Relaxed crystal structures

Sc5Ga3 (C2/m), relaxed in r2SCAN:
{"group": "C2/m", "cell": {"a": 8.053, "b": 13.929, "c": 5.96, "beta": 91.5}, "sites": [["Sc", "4g", 0, 0.1496, 0], ["Sc", "4h", 0, 0.1826, 0.5], ["Sc", "4i", 0.2669, 0, 0.2638], ["Sc", "8j", 0.1238, 0.3798, 0.2409], ["Ga", "4i", 0.0943, 0, 0.6957], ["Ga", "8j", 0.1999, 0.2988, 0.7836]]}

Sc5Ga3 (I4/mcm), relaxed in r2SCAN:
{"group": "I4/mcm", "cell": {"a": 7.16, "c": 12.997}, "sites": [["Sc", "4c", 0, 0, 0], ["Sc", "16l", 0.1676, 0.6676, 0.1471], ["Ga", "4a", 0, 0, 0.25], ["Ga", "8h", 0.373, 0.873, 0]]}

Sc5Ga3 (I4/mcm), relaxed in r2SCAN:
{"group": "I4/mcm", "cell": {"a": 10.881, "c": 5.514}, "sites": [["Sc", "4b", 0, 0.5, 0.25], ["Sc", "16k", 0.0831, 0.2155, 0], ["Ga", "4a", 0, 0, 0.25], ["Ga", "8h", 0.1588, 0.6588, 0]]}

Sc5Ga3 (Pbam), relaxed in r2SCAN:
{"group": "Pbam", "cell": {"a": 6.126, "b": 11.7, "c": 4.564}, "sites": [["Sc", "2c", 0, 0.5, 0], ["Sc", "4g", 0.143, 0.2245, 0], ["Sc", "4h", 0.3347, 0.3981, 0.5], ["Ga", "2a", 0, 0, 0], ["Ga", "4h", 0.3864, 0.1537, 0.5]]}

Sc5Ga3 (Cmmm), relaxed in r2SCAN:
{"group": "Cmmm", "cell": {"a": 9.776, "b": 7.25, "c": 4.602}, "sites": [["Sc", "2b", 0.5, 0, 0], ["Sc", "4e", 0.25, 0.25, 0], ["Sc", "4j", 0, 0.2118, 0.5], ["Ga", "2a", 0, 0, 0], ["Ga", "4h", 0.297, 0, 0.5]]}

Sc5Ga3 (Cmcm), relaxed in r2SCAN:
{"group": "Cmcm", "cell": {"a": 9.86, "b": 7.332, "c": 9.071}, "sites": [["Sc", "4c", 0, -0.0225, 0.25], ["Sc", "8f", 0, 0.2919, 0.4824], ["Sc", "8g", 0.2472, 0.2506, 0.25], ["Ga", "4c", 0, 0.5411, 0.25], ["Ga", "8e", 0.1972, 0, 0]]}

Sc5Ga3 (I4/mcm), no spin, relaxed in r2SCAN:
{"group": "I4/mcm", "cell": {"a": 10.941, "c": 5.413}, "sites": [["Sc", "4b", 0, 0.5, 0.25], ["Sc", "16k", 0.083, 0.2162, 0], ["Ga", "4a", 0, 0, 0.25], ["Ga", "8h", 0.16, 0.66, 0]]}

Sc5Ga3 (R-3m), relaxed in r2SCAN:
{"group": "R-3m", "cell": {"a": 4.778, "c": 24.613}, "sites": [["Sc", "3a", 0, 0, 0], ["Sc", "6c", 0, 0, 0.1305], ["Sc", "6c", 0, 0, 0.3893], ["Ga", "6c", 0, 0, 0.2683], ["Ga", "3b", 0, 0, 0.5]]}
